Relaxed structures from a DFT study of these cases:
- the reaction Mo(CO)6 → Mo(CO)5* + CO at a full inhibitor layer of bis(dimethylamino)dimethylsilane (bound by SiMe2(NMe2)2 + H* → SiC4H12N* + C2H7N; 2.1 per nm²), less one molecule per cell, on amorphous SiO2 with 4.1 OH per nm²
- Mo(CO)6 adsorbed on a full inhibitor layer of bis(dimethylamino)dimethylsilane (bound by SiMe2(NMe2)2 + H* → SiC4H12N* + C2H7N; 2.1 per nm²), less one molecule per cell, on amorphous SiO2 with 4.1 OH per nm²
- the reaction [C4H12NSi]* + Mo(CO)6 → [C4H12NSi]Mo(CO)5* + CO at a full inhibitor layer of bis(dimethylamino)dimethylsilane (bound by SiMe2(NMe2)2 + H* → SiC4H12N* + C2H7N; 2.1 per nm²), less one molecule per cell, on amorphous SiO2 with 4.1 OH per nm²
- the reaction Mo(CO)6 → Mo(CO)5* + CO at a full inhibitor layer of bis(dimethylamino)dimethylsilane (bound by SiMe2(NMe2)2 + H* → SiC4H12N* + C2H7N; 2.1 per nm²) on amorphous SiO2 with 4.1 OH per nm²
- Mo(CO)6 adsorbed on a full inhibitor layer of bis(dimethylamino)dimethylsilane (bound by SiMe2(NMe2)2 + H* → SiC4H12N* + C2H7N; 2.1 per nm²) on amorphous SiO2 with 4.1 OH per nm²
- the reaction [C4H12NSi]* + Mo(CO)6 → [C4H12NSi]Mo(CO)5* + CO at a full inhibitor layer of bis(dimethylamino)dimethylsilane (bound by SiMe2(NMe2)2 + H* → SiC4H12N* + C2H7N; 2.1 per nm²) on amorphous SiO2 with 4.1 OH per nm²

They can include metastable forms and reference structures, such as a clean host or a free molecule. Learned potentials proposed many of the starting structures, and made any amorphous part.

A slab (C18H45MoN3O66Si32), relaxed in r2SCAN+rVV10 with the first 34 atoms held:
165
Lattice="12.0481 0 0 -0.1842 12.0409 0 0 0 32.5" pbc="T T F"
H 6.495 8.504 6
H 1.397 2.37 6.221
H 5.891 4.253 6.189
H 11.44 11.547 6.236
O 0.269 11.591 6.618
O 0.771 2.226 6.933
O 8.161 3.645 7.092
H 10.633 4.226 7.212
Si 6.606 3.958 7.436
Si 6.571 8.685 7.449
Si 0.771 0.764 7.654
O 7.192 10.182 7.744
H 2.94 4.14 7.884
Si 9.444 3.98 8.027
O 5.941 2.668 8.148
O 7.549 7.546 8.092
O 5.076 8.57 8.086
O 2.237 0.405 8.21
O 6.488 5.182 8.481
O 9.145 0.083 8.704
O 11.695 0.874 8.784
O 9.067 5.368 8.81
O 3.884 10.753 8.875
O 9.703 2.679 8.951
Si 7.654 6.183 8.968
Si 7.948 10.878 9.001
Si 3.326 0.06 9.347
Si 10.2 1.178 9.301
Si 4.285 9.267 9.312
O 8.806 9.659 9.647
O 2.968 8.441 9.835
O 6.863 11.426 10.101
O 5.329 9.28 10.562
O 2.308 11.819 10.685
Si 3.009 4.299 9.335
O 3.008 5.894 9.476
O 4.471 1.164 9.661
Si 5.364 2.515 9.668
O 4.379 3.745 9.989
O 1.798 3.611 10.168
O 7.299 6.475 10.508
Si 2.848 7.027 10.584
O 6.528 2.624 10.806
O 10.349 1.096 10.902
Si 9.192 9.476 11.213
O 1.413 6.81 11.305
O 10.675 10.026 11.442
O 11.729 3.26 11.573
O 4.136 7.039 11.586
Si 1.293 3.323 11.685
O 9.018 7.966 11.733
Si 7.1 11.487 11.708
O 9.043 3.162 11.795
Si 10.453 2.344 11.942
Si 4.987 8.397 11.92
O 7.977 0.85 12.016
Si 7.61 2.419 12.001
Si 7.686 7.064 11.952
Si 2.008 0.308 12.129
O 8.154 10.338 12.111
O 1.988 1.942 12.226
O 0.308 11.867 12.314
O 6.417 7.932 12.527
O 1.66 4.59 12.664
Si 11.45 10.612 12.729
O 5.864 11.35 12.747
Si 1.13 6.135 12.759
O 4.01 9.257 12.877
O 8.033 5.884 12.974
O 0.354 9.388 13.184
H 4.909 5.505 13.309
O 11.649 6.192 13.304
O 2.734 11.616 13.256
O 10.741 1.781 13.421
O 7.081 2.706 13.507
O 1.896 7.164 13.78
O 10.386 11.182 13.828
H 5.089 3.876 13.953
Si 3.356 10.282 13.952
C 4.754 4.885 14.194
Si 1.119 8.517 14.313
H 3.676 4.859 14.372
H 7.89 10.212 14.404
Si 5.928 11.303 14.403
Si 10.299 0.637 14.463
Si 8.508 5.695 14.515
O 9.247 4.271 14.706
O 8.729 0.887 14.761
Si 7.402 1.817 14.859
Si 11.228 6.584 14.855
O 9.63 6.831 14.874
O 2.273 9.494 14.875
O 7.086 10.306 14.925
O 6.186 0.76 14.995
O 4.526 10.731 14.953
O -0.051 7.977 15.294
H 8.874 3.758 15.446
O 7.221 5.853 15.46
H 5.412 8.054 15.632
Si 5.609 5.611 15.661
O 11.134 0.758 15.828
O 11.752 5.447 15.843
H 3.822 7.31 15.812
H 1.689 0.893 16.082
H 4.123 3.131 16.113
C 4.865 7.248 16.129
H 10.293 9.671 16.143
O 7.533 2.759 16.155
H 6.783 3.401 16.43
H 1.577 3.329 16.523
H 2.676 11.666 16.482
C 1.988 0.176 16.847
H 8.982 10.646 16.822
H -0.01 2.727 16.935
N 5.586 4.402 16.948
C 10.016 10.32 16.974
C 4.458 3.481 17.09
O 7.792 8.087 17.108
N 0.72 11.293 17.128
Si 11.126 11.797 17.14
H 2.447 6.099 17.173
H 4.899 7.444 17.202
C 0.788 3.386 17.277
Si 0.212 5.137 17.388
H 3.611 3.945 17.608
H 1.974 9.67 17.552
H 2.31 0.74 17.738
H 4.77 2.605 17.669
H 9.03 5.11 17.654
H 1.331 7.342 17.717
H 9.973 3.617 17.773
C 1.598 6.291 17.834
H 10.034 9.715 17.883
C 1.139 10.216 18.005
H 6.869 5.574 18.136
C 7.461 8.502 18.115
H 1.187 3.002 18.217
H 0.322 9.509 18.165
C 9.753 4.56 18.276
C 6.046 4.869 18.257
H 9.73 1.041 18.535
N 10.966 5.326 18.501
O 6.933 0.089 18.556
C 10.768 0.713 18.647
H 10.04 7.24 18.598
H 11.378 1.595 18.845
H 5.24 5.362 18.818
H 6.409 4.027 18.855
H 1.938 6.138 18.862
H 1.476 10.576 18.99
C 6.814 11.113 19.069
H 9.262 4.324 19.228
C 10.7 6.577 19.183
H 11.625 7.117 19.385
H 10.82 0.071 19.531
O 3.818 8.726 19.452
C 4.932 8.927 19.607
Mo 6.931 9.254 19.955
H 10.208 6.388 20.145
C 8.914 9.521 20.406
C 7.062 7.361 20.727
O 10.018 9.642 20.676
O 7.143 6.295 21.131
C 6.448 10.046 21.786
O 6.184 10.487 22.806

A slab (C18H45MoN3O66Si32), relaxed in r2SCAN+rVV10 with the first 34 atoms held:
165
Lattice="12.0481 0 0 -0.1842 12.0409 0 0 0 32.5" pbc="T T F"
H 6.495 8.504 6
H 1.397 2.37 6.221
H 5.891 4.253 6.189
H 11.44 11.547 6.236
O 0.269 11.591 6.618
O 0.771 2.226 6.933
O 8.161 3.645 7.092
H 10.633 4.226 7.212
Si 6.606 3.958 7.436
Si 6.571 8.685 7.449
Si 0.771 0.764 7.654
O 7.192 10.182 7.744
H 2.94 4.14 7.884
Si 9.444 3.98 8.027
O 5.941 2.668 8.148
O 7.549 7.546 8.092
O 5.076 8.57 8.086
O 2.237 0.405 8.21
O 6.488 5.182 8.481
O 9.145 0.083 8.704
O 11.695 0.874 8.784
O 9.067 5.368 8.81
O 3.884 10.753 8.875
O 9.703 2.679 8.951
Si 7.654 6.183 8.968
Si 7.948 10.878 9.001
Si 3.326 0.06 9.347
Si 10.2 1.178 9.301
Si 4.285 9.267 9.312
O 8.806 9.659 9.647
O 2.968 8.441 9.835
O 6.863 11.426 10.101
O 5.329 9.28 10.562
O 2.308 11.819 10.685
Si 3.014 4.298 9.333
O 3.02 5.893 9.472
O 4.471 1.163 9.66
Si 5.366 2.513 9.67
O 4.381 3.744 9.99
O 1.8 3.612 10.164
O 7.287 6.483 10.502
Si 2.855 7.026 10.578
O 6.52 2.617 10.819
O 10.342 1.085 10.902
Si 9.183 9.473 11.215
O 1.413 6.809 11.287
O 10.668 10.015 11.453
O 11.722 3.258 11.552
O 4.133 7.042 11.59
Si 1.285 3.319 11.674
O 9.007 7.962 11.74
Si 7.092 11.488 11.71
O 9.038 3.157 11.759
Si 10.446 2.346 11.928
Si 4.983 8.402 11.926
Si 7.606 2.427 12.016
Si 7.674 7.06 11.95
Si 2 0.303 12.127
O 7.956 0.852 12.05
O 8.151 10.342 12.109
O 1.975 1.939 12.222
O 0.301 11.857 12.311
O 6.412 7.931 12.532
O 1.644 4.588 12.657
Si 1.128 6.136 12.736
Si 11.433 10.615 12.738
O 5.846 11.329 12.732
O 8.012 5.857 12.948
O 4.002 9.256 12.887
H 5.013 5.357 13.218
O 0.323 9.388 13.219
O 11.642 6.209 13.27
O 2.718 11.611 13.261
O 10.742 1.795 13.409
O 7.126 2.762 13.527
O 1.893 7.16 13.764
O 10.373 11.202 13.832
H 5.008 3.77 13.982
Si 3.354 10.286 13.962
C 4.765 4.821 14.137
H 3.684 4.91 14.271
Si 1.119 8.504 14.315
H 7.894 10.253 14.415
Si 5.924 11.33 14.39
Si 10.304 0.661 14.468
O 9.328 4.202 14.506
Si 8.532 5.617 14.465
O 8.752 0.929 14.812
Si 11.216 6.573 14.82
O 6.202 0.797 14.93
Si 7.424 1.87 14.89
O 9.616 6.782 14.871
O 2.264 9.49 14.882
O 7.081 10.334 14.925
O 4.522 10.76 14.953
H 10.068 4.141 15.121
O -0.04 7.93 15.302
O 7.259 5.699 15.43
H 5.549 8.025 15.377
Si 5.625 5.572 15.591
H 3.93 7.366 15.641
O 11.198 0.791 15.797
O 11.679 5.358 15.772
H 1.657 0.582 15.934
C 4.977 7.279 15.936
H 4.013 3.201 16.1
O 7.468 2.729 16.233
H 10.562 9.799 16.222
H 6.751 3.389 16.456
H 1.462 3.234 16.635
H 9.076 10.557 16.812
H 2.452 11.397 16.762
C 1.953 0.201 16.912
N 5.479 4.462 16.939
H 2.395 6.117 16.909
H 5.045 7.544 16.992
O 7.895 8.06 17.032
C 10.138 10.401 17.027
H 11.889 2.765 17.078
C 4.367 3.527 17.078
Si 11.012 12.028 17.248
Si 0.179 5.184 17.347
H 2.518 0.994 17.425
C 0.674 3.404 17.372
H 4.698 2.637 17.625
H 3.526 3.969 17.626
H 1.357 7.376 17.571
H 9.798 3.918 17.698
H 8.965 5.475 17.685
C 1.617 6.319 17.65
N 0.609 11.842 17.676
H 10.208 9.808 17.942
C 7.475 8.515 17.987
H 9.259 1.267 18.072
H 6.767 5.639 18.108
O 6.676 0.079 18.21
C 5.938 4.943 18.238
C 9.677 4.854 18.247
H 1.035 3.068 18.346
N 10.95 5.532 18.432
C 10.221 0.967 18.501
H 2.053 6.152 18.638
H 10.139 7.477 18.672
H 10.738 1.866 18.838
H 5.137 5.452 18.792
H 1.567 10.372 18.848
C 6.609 11.136 18.772
H 6.296 4.108 18.85
C 0.941 11.267 18.961
O 3.718 8.692 19.109
H 9.221 4.608 19.214
C 10.812 6.767 19.176
H 11.777 7.255 19.309
C 4.82 8.917 19.308
H 10.009 0.36 19.386
H 0.039 10.973 19.504
H 1.49 11.979 19.595
Mo 6.784 9.325 19.751
H 10.396 6.568 20.172
C 8.713 9.714 20.323
C 6.949 7.474 20.61
O 9.781 9.908 20.679
O 7.053 6.431 21.065
C 6.163 10.163 21.517
O 5.827 10.626 22.505

A slab (C18H45MoN3O66Si32), relaxed in r2SCAN+rVV10 with the first 34 atoms held:
165
Lattice="12.0481 0 0 -0.1842 12.0409 0 0 0 32.5" pbc="T T F"
H 6.495 8.504 6
H 1.397 2.37 6.221
H 5.891 4.253 6.189
H 11.44 11.547 6.236
O 0.269 11.591 6.618
O 0.771 2.226 6.933
O 8.161 3.645 7.092
H 10.633 4.226 7.212
Si 6.606 3.958 7.436
Si 6.571 8.685 7.449
Si 0.771 0.764 7.654
O 7.192 10.182 7.744
H 2.94 4.14 7.884
Si 9.444 3.98 8.027
O 5.941 2.668 8.148
O 7.549 7.546 8.092
O 5.076 8.57 8.086
O 2.237 0.405 8.21
O 6.488 5.182 8.481
O 9.145 0.083 8.704
O 11.695 0.874 8.784
O 9.067 5.368 8.81
O 3.884 10.753 8.875
O 9.703 2.679 8.951
Si 7.654 6.183 8.968
Si 7.948 10.878 9.001
Si 3.326 0.06 9.347
Si 10.2 1.178 9.301
Si 4.285 9.267 9.312
O 8.806 9.659 9.647
O 2.968 8.441 9.835
O 6.863 11.426 10.101
O 5.329 9.28 10.562
O 2.308 11.819 10.685
Si 3.008 4.298 9.335
O 3.003 5.894 9.476
O 4.471 1.164 9.661
Si 5.364 2.515 9.668
O 4.379 3.746 9.99
O 1.796 3.607 10.166
O 7.296 6.476 10.508
Si 2.848 7.027 10.584
O 6.528 2.622 10.808
O 10.349 1.095 10.902
Si 9.191 9.474 11.213
O 1.413 6.813 11.306
O 10.674 10.023 11.442
O 11.727 3.259 11.573
O 4.137 7.038 11.584
Si 1.291 3.322 11.683
O 9.017 7.963 11.734
Si 7.099 11.485 11.709
O 9.042 3.161 11.797
Si 10.453 2.343 11.943
Si 4.986 8.397 11.92
O 7.975 0.848 12.017
Si 7.61 2.417 12.002
Si 7.684 7.062 11.953
Si 2.007 0.307 12.129
O 8.152 10.336 12.112
O 1.986 1.942 12.226
O 0.306 11.865 12.312
O 6.415 7.931 12.529
O 1.659 4.59 12.661
Si 11.45 10.609 12.728
O 5.862 11.348 12.747
Si 1.13 6.134 12.758
O 4.006 9.256 12.875
O 8.029 5.879 12.972
O 0.357 9.386 13.179
H 4.895 5.525 13.319
O 11.647 6.191 13.298
O 2.731 11.614 13.259
O 10.742 1.778 13.42
O 7.081 2.703 13.509
O 1.895 7.161 13.781
O 10.387 11.178 13.828
H 5.087 3.889 13.943
Si 3.354 10.28 13.952
C 4.747 4.893 14.197
Si 1.118 8.514 14.312
H 3.669 4.858 14.378
H 7.88 10.195 14.387
Si 5.927 11.299 14.402
Si 10.301 0.634 14.464
Si 8.507 5.688 14.513
O 9.255 4.268 14.701
O 8.732 0.885 14.764
Si 11.224 6.583 14.849
Si 7.404 1.813 14.86
O 9.626 6.829 14.869
O 2.272 9.49 14.876
O 7.086 10.302 14.922
O 6.189 0.755 14.997
O 4.525 10.729 14.952
O -0.057 7.977 15.289
H 8.893 3.754 15.445
O 7.221 5.838 15.46
H 5.426 8.052 15.625
Si 5.607 5.607 15.666
O 11.141 0.756 15.825
O 11.75 5.445 15.836
H 3.834 7.32 15.842
H 1.7 0.904 16.131
H 4.116 3.131 16.102
C 4.882 7.252 16.137
O 7.537 2.754 16.157
H 10.309 9.651 16.168
H 6.789 3.394 16.427
H 1.563 3.319 16.525
H 2.679 11.661 16.505
H 8.985 10.648 16.787
C 1.993 0.168 16.88
H -0.029 2.733 16.94
N 5.574 4.397 16.95
C 10.013 10.322 16.975
C 4.456 3.462 17.083
H 2.468 6.063 17.143
O 7.82 8.06 17.124
N 0.719 11.285 17.135
Si 11.126 11.797 17.141
H 4.939 7.453 17.209
C 0.775 3.386 17.28
Si 0.219 5.145 17.379
H 1.968 9.654 17.537
H 4.782 2.577 17.64
H 3.609 3.907 17.619
H 9.043 5.164 17.656
H 1.377 7.336 17.67
H 2.315 0.708 17.786
H 9.963 3.658 17.803
C 1.626 6.282 17.804
H 10.004 9.74 17.899
C 1.124 10.186 17.991
H 6.856 5.562 18.147
C 7.469 8.5 18.113
H 0.306 9.474 18.116
H 1.171 3.002 18.221
C 9.758 4.614 18.289
C 6.036 4.852 18.263
O 6.905 0.099 18.478
H 9.727 1.048 18.522
N 10.984 5.363 18.5
C 10.764 0.719 18.642
H 10.095 7.296 18.582
H 11.374 1.6 18.839
H 5.229 5.336 18.832
H 1.967 6.141 18.833
H 6.404 4.004 18.85
H 1.444 10.518 18.992
C 6.787 11.131 19.007
H 9.263 4.403 19.246
C 10.743 6.626 19.171
H 11.679 7.149 19.366
O 3.802 8.737 19.412
H 10.809 0.081 19.529
C 4.914 8.949 19.564
Mo 6.907 9.29 19.926
H 10.249 6.454 20.136
C 8.881 9.577 20.399
C 7.036 7.417 20.74
O 9.979 9.705 20.689
O 7.118 6.358 21.163
C 6.395 10.111 21.736
O 6.114 10.573 22.742

A slab (C12H45N3O60Si32), relaxed in r2SCAN+rVV10 with the first 34 atoms held:
152
Lattice="12.0481 0 0 -0.1842 12.0409 0 0 0 27.5" pbc="T T F"
H 6.495 8.504 6
H 1.397 2.37 6.221
H 5.891 4.253 6.189
H 11.44 11.547 6.235
O 0.269 11.591 6.618
O 0.771 2.226 6.933
O 8.161 3.645 7.092
H 10.633 4.226 7.212
Si 6.606 3.958 7.436
Si 6.571 8.685 7.449
Si 0.771 0.764 7.654
O 7.192 10.182 7.743
H 2.94 4.14 7.884
Si 9.444 3.98 8.027
O 5.941 2.668 8.148
O 7.549 7.546 8.092
O 5.076 8.57 8.086
O 2.237 0.405 8.21
O 6.488 5.182 8.481
O 9.145 0.083 8.704
O 11.695 0.874 8.784
O 9.067 5.368 8.81
O 3.884 10.753 8.875
O 9.703 2.679 8.951
Si 7.654 6.183 8.968
Si 7.948 10.878 9
Si 3.326 0.06 9.347
Si 10.2 1.178 9.301
Si 4.285 9.267 9.312
O 8.806 9.659 9.647
O 2.968 8.441 9.835
O 6.863 11.426 10.101
O 5.329 9.28 10.562
O 2.308 11.819 10.685
Si 3.006 4.294 9.335
O 3.011 5.89 9.467
O 4.473 1.162 9.661
Si 5.364 2.515 9.667
O 4.376 3.741 9.991
O 1.794 3.607 10.169
O 7.308 6.464 10.516
Si 2.853 7.023 10.575
O 6.535 2.627 10.797
O 10.348 1.096 10.904
Si 9.191 9.473 11.213
O 1.418 6.802 11.293
O 10.678 10.014 11.443
O 11.73 3.252 11.592
O 4.142 7.034 11.575
Si 1.296 3.317 11.688
O 9.014 7.965 11.738
Si 7.097 11.487 11.706
O 9.045 3.156 11.816
Si 4.984 8.395 11.915
O 7.97 0.852 12.018
Si 10.455 2.334 11.958
Si 7.605 2.421 12.002
Si 7.682 7.064 11.961
Si 2.005 0.3 12.131
O 8.154 10.34 12.108
O 1.986 1.934 12.228
O 0.308 11.85 12.323
O 6.414 7.94 12.525
O 1.676 4.585 12.661
Si 1.145 6.13 12.748
Si 11.443 10.599 12.736
O 5.854 11.348 12.735
O 4.002 9.25 12.868
O 8.011 5.909 13.018
O 0.336 9.374 13.209
O 11.663 6.191 13.288
O 2.736 11.609 13.255
O 10.746 1.763 13.436
O 7.048 2.713 13.498
H 4.894 5.759 13.462
O 1.912 7.162 13.765
O 10.362 11.17 13.818
Si 3.357 10.274 13.948
H 5.131 4.104 14.008
C 4.774 5.089 14.314
Si 1.13 8.503 14.319
H 7.869 10.19 14.325
Si 5.924 11.298 14.39
Si 10.27 0.617 14.466
H 3.701 5.023 14.511
Si 8.512 5.73 14.553
O 8.705 0.904 14.744
O 9.207 4.285 14.736
Si 7.372 1.824 14.848
Si 11.26 6.557 14.847
O 9.67 6.836 14.882
O 2.281 9.483 14.874
O 7.098 10.31 14.89
O 4.529 10.718 14.947
O 6.168 0.755 14.985
O -0.012 7.935 15.316
H 8.821 3.762 15.461
O 7.275 5.964 15.552
O 11.78 5.384 15.795
Si 5.664 5.735 15.796
H 5.446 8.163 15.785
O 11.07 0.688 15.857
H 1.638 0.732 16.123
O 7.496 2.76 16.148
H 4.143 3.254 16.133
H 10.168 9.544 16.187
H 3.918 7.436 16.282
H 1.636 3.261 16.449
H 6.769 3.428 16.433
C 5.002 7.364 16.386
H 2.598 11.492 16.554
H 8.855 10.587 16.748
H 0.065 2.596 16.833
C 1.711 12.039 16.886
N 5.641 4.451 17.011
C 9.866 10.239 16.973
C 4.488 3.557 17.121
N 0.611 11.113 17.088
Si 11.032 11.676 17.135
C 0.834 3.28 17.192
H 2.411 6.038 17.195
Si 0.204 5.01 17.336
H 5.259 7.569 17.428
H 1.853 9.489 17.532
H 9.014 4.727 17.604
H 4.777 2.651 17.665
H 10.084 3.324 17.72
H 3.654 4.021 17.66
H 2.173 0.542 17.804
H 1.252 7.23 17.756
C 1.548 6.185 17.85
H 9.806 9.68 17.91
H 0.167 9.292 18.029
C 0.985 10.01 17.952
H 1.235 2.897 18.132
C 9.788 4.247 18.22
H 6.957 5.54 18.246
C 6.137 4.827 18.338
N 10.93 5.119 18.426
H 9.829 6.941 18.373
H 9.743 0.938 18.638
C 10.778 0.586 18.678
H 11.42 1.452 18.842
H 6.512 3.943 18.863
H 5.346 5.28 18.949
H 1.875 6.008 18.878
C 10.534 6.385 19.013
H 1.257 10.335 18.97
H 9.328 3.976 19.178
H 11.403 7.019 19.192
H 10.684 11.974 19.551
H 10.04 6.218 19.978

A slab (C18H45MoN3O66Si32), relaxed in r2SCAN+rVV10 with the first 34 atoms held:
165
Lattice="12.0481 0 0 -0.1842 12.0409 0 0 0 32.5" pbc="T T F"
H 6.495 8.504 6
H 1.397 2.37 6.221
H 5.891 4.253 6.189
H 11.44 11.547 6.236
O 0.269 11.591 6.618
O 0.771 2.226 6.933
O 8.161 3.645 7.092
H 10.633 4.226 7.212
Si 6.606 3.958 7.436
Si 6.571 8.685 7.449
Si 0.771 0.764 7.654
O 7.192 10.182 7.744
H 2.94 4.14 7.884
Si 9.444 3.98 8.027
O 5.941 2.668 8.148
O 7.549 7.546 8.092
O 5.076 8.57 8.086
O 2.237 0.405 8.21
O 6.488 5.182 8.481
O 9.145 0.083 8.704
O 11.695 0.874 8.784
O 9.067 5.368 8.81
O 3.884 10.753 8.875
O 9.703 2.679 8.951
Si 7.654 6.183 8.968
Si 7.948 10.878 9.001
Si 3.326 0.06 9.347
Si 10.2 1.178 9.301
Si 4.285 9.267 9.312
O 8.806 9.659 9.647
O 2.968 8.441 9.835
O 6.863 11.426 10.101
O 5.329 9.28 10.562
O 2.308 11.819 10.685
Si 3.01 4.302 9.333
O 3.011 5.898 9.473
O 4.474 1.164 9.66
Si 5.365 2.516 9.672
O 4.378 3.746 9.988
O 1.795 3.621 10.165
O 7.304 6.466 10.513
Si 2.847 7.027 10.585
O 6.52 2.625 10.827
O 10.317 1.088 10.906
Si 9.181 9.469 11.215
O 1.403 6.803 11.295
O 10.662 10.018 11.449
O 11.719 3.257 11.55
O 4.127 7.035 11.595
Si 1.285 3.323 11.676
Si 7.086 11.495 11.698
O 9.034 3.159 11.798
O 8.996 7.965 11.756
Si 10.446 2.343 11.938
Si 4.973 8.4 11.922
Si 7.591 2.449 12.041
Si 7.666 7.049 11.967
Si 1.994 0.31 12.125
O 7.911 0.864 12.108
O 8.153 10.355 12.103
O 1.975 1.944 12.213
O 0.288 11.875 12.297
O 6.407 7.937 12.527
O 1.647 4.588 12.665
Si 11.416 10.638 12.733
O 5.805 11.288 12.658
Si 1.123 6.133 12.751
O 3.969 9.26 12.854
O 8.002 5.859 12.991
O 0.311 9.414 13.213
O 11.642 6.173 13.316
O 2.709 11.617 13.254
O 10.746 1.813 13.425
O 7.112 2.819 13.556
O 1.876 7.179 13.763
O 10.337 11.231 13.806
Si 3.345 10.291 13.945
H 7.835 10.145 14.124
Si 1.107 8.528 14.305
Si 5.93 11.287 14.305
Si 10.319 0.677 14.494
Si 8.446 5.694 14.546
O 6.219 0.759 14.818
O 9.106 4.222 14.828
Si 11.196 6.6 14.847
H 4.526 7.62 14.81
O 7.164 10.364 14.782
O 8.784 1.046 14.882
Si 7.388 1.865 14.866
O 9.598 6.818 14.859
O 2.255 9.508 14.872
O 4.541 10.749 14.913
H 4.204 4.909 15.183
H 9.956 4.236 15.291
O -0.066 7.969 15.287
O 7.175 5.901 15.466
H 5.842 8.559 15.544
C 5.079 7.804 15.733
O 11.237 0.727 15.804
O 11.575 5.424 15.88
H 1.823 3.499 15.991
O 3.284 1.124 16.112
C 4.656 4.841 16.178
O 7.087 2.563 16.323
H 5.155 3.877 16.254
Si 5.846 6.25 16.362
H 2.39 6.632 16.358
H 4.375 8.221 16.459
H 10.462 9.783 16.515
H 8.958 10.687 16.601
H 7.625 3.304 16.651
C 4.197 1.271 16.784
H 0.55 2.706 16.904
C 1.291 3.508 16.946
H 3.848 4.866 16.906
H 0.636 10.01 17.037
C 9.912 10.519 17.107
Si 0.529 5.17 17.196
Si 11.048 0.062 17.336
C 1.787 6.542 17.263
H 2.093 10.968 17.315
H 8.418 6.993 17.406
H 1.313 7.506 17.456
H 2.015 3.264 17.724
O 6.435 10.525 17.673
C 6.217 11.649 17.727
C 1.14 10.656 17.758
H 9.104 1.423 17.852
N 6.459 6.452 17.97
H 7.436 8.349 17.99
Mo 5.739 1.495 18.134
H 2.467 6.345 18.098
H 10.804 7.117 18.112
C 7.649 7.283 18.124
H 9.694 10.068 18.079
N 0.303 11.788 18.104
H 10.565 2.331 18.222
C 10.103 1.342 18.289
C 8.21 4.3 18.407
N 11.594 5.225 18.608
H 1.368 10.055 18.649
H 1.999 1.087 18.748
C 4.776 3.112 18.9
H 4.574 6.19 18.867
C 11.082 6.532 18.993
C 5.5 6.738 19.026
C 1.09 0.591 19.113
H 8.058 7.148 19.13
H 5.262 7.811 19.088
H 9.984 1.092 19.344
H 0.39 1.359 19.439
C 4.701 0.538 19.458
H 0.323 3.475 19.472
O 4.114 3.865 19.464
O 8.441 4.559 19.482
C 7.097 1.663 19.645
H 10.189 6.421 19.613
H 11.817 7.114 19.569
C 11.917 4.418 19.773
H 1.375 -0.001 19.991
H 5.903 6.43 19.998
H 11.01 4.191 20.344
O 3.935 11.98 20.256
H 0.57 4.927 20.451
O 7.721 1.698 20.606
